Relaxed point defects in Ba2Ir3O10 (C2/m)

Each is one defect in a periodic cell, named by the atoms that it adds and removes. Nearby atoms may have rearranged, and its site needn't be the most stable one. Unless it was free, the lattice is the bulk crystal's, which may come from another functional.

One O vacancy (Ba8Ir12O39, net moment 0.3 μB), relaxed in r2SCAN:
59
Lattice="9.1259 -3.0345 -0.0119 2.9342 6.0811 -7.0412 -2.9253 6.0835 7.0468" pbc="T T T"
O 2.881 6.107 -5.771
Ba 9.167 3.145 -5.07
Ba 5.961 6.134 -4.974
Ir 3.018 3.05 -3.765
O 4.245 4.444 -3.759
O 10.561 1.228 -3.683
O 4.23 7.73 -3.741
O 10.558 4.856 -3.53
O 7.896 1.38 -3.306
Ir 9.023 6.107 -3.262
O 7.771 4.747 -3.175
Ba 6.117 2.965 -2.154
Ba 2.812 6.065 -2.017
O 5.78 0.013 -1.904
O 3.062 3.032 -1.863
O 3.131 9.134 -1.831
O 9.247 0.027 -1.292
O 9.212 3.062 -1.252
O 9.258 6.108 -1.29
O 4.606 4.61 -0.401
O 4.611 7.479 -0.223
O 7.23 -1.466 -0.088
Ir 5.945 0.023 -0.1
O 7.18 1.546 -0.097
O 7.234 4.706 -0.115
O 7.224 7.578 -0.067
O 4.454 1.417 -0.024
Ir 0.025 1.525 0.024
Ir 0.011 4.59 0.016
Ir 0.028 7.596 0.006
O 4.707 10.503 -0.024
Ir 0.043 10.674 0.037
O 1.947 1.587 0.149
Ir 3.216 3.099 0.058
O 1.962 4.611 0.096
Ir 5.944 6.101 0.055
O 1.951 7.61 0.102
Ir 3.21 9.127 0.086
O 2 10.65 0.138
O -0.06 3.058 1.328
O -0.084 6.102 1.255
O -0.011 9.127 1.311
O 3.5 3.186 1.84
O 5.884 0.026 1.854
O 5.582 5.662 1.858
O 3.465 9.008 1.872
Ba 6.251 2.995 2.004
Ba 2.931 6.082 2.154
Ir 0.065 3.039 3.307
O 1.255 4.443 3.265
O 1.303 7.746 3.28
O 7.639 1.253 3.518
O 7.682 4.834 3.453
Ir 6.145 6.057 3.773
O 4.85 1.391 3.882
O 4.997 4.639 3.942
Ba 3.151 3.157 4.935
Ba -0.031 6.115 5.078
O 6.338 3.071 5.831
